Relaxed structures: amorphous Ta50La40Hf10 oxide

A learned potential made each cell by melting and quenching, and DFT then relaxed it at 0 K.

A cell of the glass, with its volume free (Hf3La13O68Ta17), relaxed in r2SCAN+rVV10:
101
Lattice="11.4005 0 0 0 11.4005 0 0 0 11.4005" pbc="T T T"
O 4.167 4.145 0.231
O 9.728 6.555 0.193
O 7.161 8.071 0.291
Ta 4.976 10.859 0.362
O 11.107 9.036 0.476
O 4.865 6.606 0.567
O 2.717 7.746 0.708
O 8.932 11.2 0.694
O 3.395 0.32 0.812
O 0.55 0.63 1.079
La 0.368 3.22 1.215
O 2.085 5.144 1.335
Ta 9.716 9.691 1.72
Ta 3.949 3.437 1.988
Ta 9.42 6.333 2.043
O 5.69 10.404 1.974
O 2.422 2.332 2.141
Ta 1.988 0.274 2.163
O 5.336 2.27 2.194
O 10.347 4.77 2.411
O 7.659 6.211 2.417
La 6.07 7.996 2.526
O 2.352 9.904 2.638
La 1.707 7.475 2.737
O 10.296 7.885 2.686
O 8.174 9.419 2.768
O 10.685 10.628 2.895
O 10.698 2.179 3.126
O 4.053 4.468 3.498
La 6.602 0.854 3.702
O 4.118 7.244 3.684
O 1.512 0.643 3.973
Ta 10.869 0.745 4.35
O 0.932 5.77 4.364
O 9 0.336 4.777
La 10.661 4.093 4.77
O 5.145 11.201 4.798
O 6.633 8.173 4.864
Hf 4.464 5.794 4.951
O 1.885 8.082 5.001
O 9.342 6.21 5.079
La 8.845 9.268 5.095
La 3.041 10.219 5.11
O 6.224 4.964 5.364
O 11.326 10.434 5.404
O 11.091 1.914 5.779
O 6.263 2.138 5.756
O 8.659 3.246 5.786
Ta 1.202 6.674 6.045
O 2.852 5.255 6.115
Ta 7.028 3.712 6.549
O 11.027 7.948 6.546
O 3.16 0.569 6.783
O 11.244 5.389 6.795
Hf 6.066 8.31 6.756
O 7.156 10.132 6.784
Ta 9.516 6.417 6.915
O 4.762 6.734 6.871
O 8.345 7.95 7.103
O 4.57 9.539 7.136
O 1.982 9.602 7.082
La 5.542 0.403 7.201
Ta 0.164 9.871 7.2
La 9.459 1.413 7.398
O 8.199 5.188 7.539
O 9.655 10.309 7.546
O 1.889 2.931 7.729
O 2.134 6.93 7.746
O 4.992 4.26 7.908
O 0.453 0.276 7.969
Ta 3.574 5.511 7.979
O 7.312 2.71 8.255
O 10.49 3.363 8.35
Ta 2.455 1.172 8.372
Hf 8.148 9.483 8.621
O 10.094 6.591 8.931
O 6.507 8.188 8.861
O 4.196 1.601 9.002
La 3.01 8.859 9.003
O 0.399 9.012 9.1
Ta 0.764 3.638 9.15
O 7.515 11.328 9.182
O 2.439 4.814 9.501
O 4.137 6.663 9.552
O 2.396 11.043 9.61
O 9.755 1.162 9.83
La 8.948 4.596 9.826
La 5.606 3.2 10.022
O 9.392 9.039 10.05
O 1.198 2.08 10.082
O 6.789 5.509 10.217
Ta 10.892 7.689 10.291
La 0.125 11.105 10.363
O 1.165 6.837 10.502
Ta 6.038 7.203 10.557
Ta 8.144 0.898 10.747
O 11.199 4.315 10.705
O 4.83 9.337 10.714
O 6.13 0.792 11.113
O 7.904 2.725 11.092
Ta 2.959 6.091 11.323

A cell of the glass, with its volume free (Hf3La14O67Ta16), relaxed in r2SCAN+rVV10:
100
Lattice="11.3605 0 0 0 11.3605 0 0 0 11.3605" pbc="T T T"
O 4.998 4.407 0.18
O 3.27 6.637 0.189
O 9.678 9.612 0.161
O 9.859 6.89 0.255
O 3.957 9.616 0.426
La 7.073 2.494 0.528
O 1.952 3.948 0.495
O 7.703 5.06 0.479
O 0.749 10.638 0.552
O 8.997 0.763 0.692
O 0.156 1.891 0.757
O 4.563 1.938 0.922
O 5.796 6.901 0.94
La 0.833 6.197 1.135
Ta 3.607 3.622 1.412
O 1.885 8.435 1.388
Hf 9.341 8.456 1.8
O 9.016 3.072 2.056
Ta 6.863 5.905 2.178
Ta 10.789 2.849 2.273
O 3.66 5.193 2.44
Ta 0.914 9.808 2.378
La 4.043 7.774 2.466
O 6.445 4.111 2.56
O 8.573 6.556 2.594
O 11.066 7.785 2.62
O 10.453 10.232 2.636
O 6.685 1.41 2.656
O 7.903 9.41 2.708
O 1.982 11.298 2.791
O 0.092 4.525 2.855
La 4.364 0.437 3.032
O 3.196 2.696 3.035
O 5.019 9.686 3.215
La 8.644 0.296 3.326
O 10.825 1.561 3.584
O 5.956 6.807 3.568
O 1.949 6.625 3.969
Hf 6.536 2.851 4.185
O 1.364 9.453 4.302
La 10.291 6.106 4.374
La 2.969 4.496 4.686
La 6.495 8.834 4.729
O 5.414 1.391 4.978
La 1.213 0.558 5.143
O 8.169 2.482 5.087
O 8.622 7.623 5.099
O 5.454 4.211 5.196
Ta 1.883 7.927 5.331
O 3.682 8.465 5.283
O 8.385 10.265 5.299
O 1.126 2.968 5.411
O 11.161 7.937 5.588
O 3.384 0.126 5.739
Ta 9.596 8.986 5.993
O 9.955 4.588 6.231
O 1.097 5.497 6.357
O 10.722 10.62 6.473
O 3.731 5.781 6.597
Ta 4.554 1.354 6.766
O 3.591 2.977 6.779
Ta 0.225 3.845 6.775
O 6.082 8.07 7.095
O 6.04 10.975 7.137
O 10.474 2.248 7.234
Hf 5.131 4.499 7.176
O 1.931 8.123 7.259
La 8.29 3.13 7.402
O 6.016 2.566 7.527
O 6.965 5.472 7.46
La 3.914 9.447 7.513
O 1.221 0.728 7.574
O 9.03 8.314 7.641
Ta 10.84 0.488 7.982
O 8.664 0.623 8.185
Ta 7.319 7.242 8.177
O 4.045 0.417 8.331
La 2.289 6.079 8.38
O 0.757 3.988 8.721
Ta 7.1 11.074 8.685
O 4.39 5.056 9.094
O 9.041 6.258 9.13
O 7.37 9.319 9.178
O 10.67 10.57 9.443
O 3.936 7.723 9.472
O 2.479 9.939 9.54
La 10.346 8.273 9.737
O 10.905 1.568 9.819
O 6.46 6.839 9.78
O 8.54 3.544 9.855
O 6.326 0.638 10.133
O 2.335 2.071 10.124
O 1.109 7.447 10.269
Ta 0.8 2.946 10.429
La 3.874 0.388 10.575
Ta 4.887 6.112 10.638
Ta 9.142 5.14 10.664
Ta 2.732 8.592 10.768
Ta 10.526 0.088 11.243
O 10.872 4.433 11.209

A cell of the glass, with its volume free (Hf3La14O67Ta16), relaxed in r2SCAN+rVV10:
100
Lattice="11.3373 0 0 0 11.3373 0 0 0 11.3373" pbc="T T T"
O 2.815 2.85 0.135
O 5.257 8.13 0.374
O 9.385 11.136 0.44
La 7.143 10.025 0.478
Ta 1.609 10.376 0.539
Hf 1.003 2.238 0.601
O 8.336 8.076 0.666
O 0.027 4.04 0.851
La 4.606 1.308 1.014
O 2.661 8.932 1.161
O 8.754 3.985 1.409
O 4.631 4.856 1.504
La 7.518 6.12 1.467
O 2.175 0.657 1.615
O 6.762 1.975 1.657
O 5.295 10.552 1.695
O 11.152 7.474 1.907
O 0.18 10.261 1.959
O 10.897 1.63 2.146
Ta 10.015 11.319 2.196
O 8.148 10.752 2.701
La 4.413 8.834 2.871
Ta 4.761 5.433 3.242
O 5.989 6.926 3.18
O 1.669 3.506 3.31
La 10.448 3.878 3.306
O 4.754 1.691 3.372
Ta 6.531 2.512 3.391
O 6.576 4.388 3.428
O 9.278 6.046 3.429
O 3.189 6.369 3.673
Ta 10.871 7.326 3.685
O 9.259 8.557 3.933
La 2.312 1.412 3.983
O 0.494 5.736 4.048
O 8.361 2.267 4.105
O 3.393 10.342 4.334
O 6.424 9.534 4.428
O 9.95 11.206 4.36
O 0.948 8.501 4.523
Ta 8.233 10.033 4.519
O 4.181 4.175 4.552
Hf 2.133 4.78 4.792
O 11.303 2.183 4.894
La 7.892 6.634 5.287
O 1.117 11.147 5.334
O 6.241 2.153 5.427
Ta 2.142 9.48 5.696
O 8.733 4.352 5.769
La 5.235 11.109 5.845
Ta 10.889 0.701 5.903
O 2.588 2.802 5.925
O 7.763 0.024 5.987
O 10.241 7.019 6.014
O 3.646 8.256 6.049
Ta 8.106 2.638 6.058
O 5.702 6.339 6.068
O 8.459 8.903 6.326
O 0.689 4.452 6.355
O 3.074 5.584 6.728
La 4.705 3.542 6.786
O 9.6 1.927 6.913
O 3.207 10.803 6.916
Ta 4.322 6.876 7.175
O 1.068 9.095 7.216
O 10.148 10.67 7.18
Hf 10.494 8.53 7.298
O 0.784 1.253 7.615
Ta 1.352 3.093 7.553
O 7.06 3.204 7.649
Ta 7.972 10.244 7.713
La 10.23 5.261 7.762
O 6.193 9.877 7.758
O 5.262 1.298 7.942
O 7.91 5.894 8.022
O 5.171 5.278 8.436
O 2.971 3.073 8.535
O 10.868 7.248 8.701
La 3.114 0.503 8.838
O 8.1 0.56 8.802
O 0.282 3.795 8.922
O 4.244 7.848 8.884
O 9.052 9.283 8.993
Ta 6.945 4.831 9.189
Ta 6.577 1.746 9.264
La 10.504 0.186 9.535
O 8.112 3.252 9.914
O 5.577 3.189 9.989
O 9.533 5.496 10.413
O 5.928 0.491 10.488
O 3.18 10.17 10.464
O 1.313 0.655 10.595
La 3.77 4.714 10.597
O 6.539 5.695 10.741
Ta 3.732 8.275 10.704
O 0.35 9.647 10.669
O 10.562 2.112 10.77
O 2.702 6.764 10.882
La 10.376 7.709 10.979
Ta 9.697 3.8 11.175

A cell of the glass, with its volume free (Hf3La13O68Ta17), relaxed in r2SCAN+rVV10:
101
Lattice="11.2748 0 0 0 11.2748 0 0 0 11.2748" pbc="T T T"
O 4.646 1.164 0.099
O 7.3 8.139 0.086
O 4.798 3.988 0.253
O 4.717 7.159 0.339
O 2.246 1.953 0.419
La 7.024 4.674 0.379
O 2.368 8.121 0.561
O 10.697 1.129 0.925
Ta 6.511 1.172 0.929
Ta 3.707 2.811 1.274
O 8.715 9.937 1.255
O 0.172 9.417 1.436
O 8.951 3.551 1.607
O 2.733 4.347 1.718
Ta 3.944 8.343 1.736
La 1.586 0.186 1.846
O 5.611 9.348 1.935
Ta 7.394 8.463 1.95
La 10.321 5.509 2.076
O 7.938 0.963 2.164
O 5.419 2.118 2.246
Ta 9.807 2.061 2.318
O 9.173 7.596 2.262
Ta 10.052 9.581 2.713
O 3.031 9.733 2.726
O 0.007 3.08 2.822
O 3.028 1.905 3.056
O 6.789 4.539 3.087
O 3.996 7.14 3.13
O 0.927 6.194 3.242
O 6.661 7.2 3.171
O 10.5 0.047 3.417
O 8.184 9.511 3.593
La 1.869 4.022 3.975
Hf 5.329 5.776 4.047
O 10.851 8.527 4.043
O 4.277 4.072 4.07
O 8.998 2.321 4.227
O 9.261 5.236 4.203
O 5.002 0.178 4.408
La 7.334 0.306 4.441
Ta 4.582 2.057 4.398
Ta 7.914 3.95 4.562
O 6.389 2.49 4.79
Ta 0.626 7.065 4.929
La 8.42 7.527 5.116
La 4.071 9.157 5.094
O 6.856 5.617 5.386
O 2.084 7.971 5.485
O 0.905 2.542 5.656
O 0.587 5.217 5.652
O 4.446 6.693 5.708
O 3.738 2.122 6.043
O 6.831 9.48 6.018
La 10.705 0.768 6.151
O 10.516 7.286 6.168
O 8.197 0.687 6.618
O 8.006 3.764 6.557
O 2.647 4.579 6.764
O 9.53 9.649 6.853
O 3.083 10.083 6.935
Ta 0.622 3.823 7.058
O 5.247 4.328 7.136
O 8.334 6.607 7.348
O 10.437 2.592 7.51
Ta 7.039 5.256 7.479
Ta 3.945 5.89 7.464
Ta 7.83 10.23 7.462
Hf 3.759 2.938 7.928
O 0.748 0.185 8.026
O 5.759 6.643 8.024
O 11.005 5.24 8.289
La 10.199 7.742 8.317
O 6.044 10.644 8.385
O 1.68 3.053 8.467
Ta 2.254 10.418 8.533
La 8.11 2.302 8.556
O 5.502 2.023 8.71
O 3.357 7.158 8.713
O 3.219 0.992 8.843
O 1.229 8.834 8.919
O 7.884 8.802 8.876
O 3.749 4.637 9.095
O 8.679 0.052 9.155
O 7.381 4.548 9.189
Ta 4.956 0.411 9.583
La 5.459 8.253 9.595
O 3.871 10.019 9.737
La 0.498 1.666 10.037
O 9.854 3.159 9.979
Ta 10.55 4.882 10.126
O 10.235 9.172 10.347
O 0.361 6.899 10.494
Hf 8.402 9.882 10.523
O 1.436 10.664 10.696
La 2.802 5.698 10.896
Ta 0.785 8.778 10.873
O 6.549 10.938 10.948
O 7.228 2.391 11.08
O 9.207 5.727 11.123
O 0.651 4.358 11.209
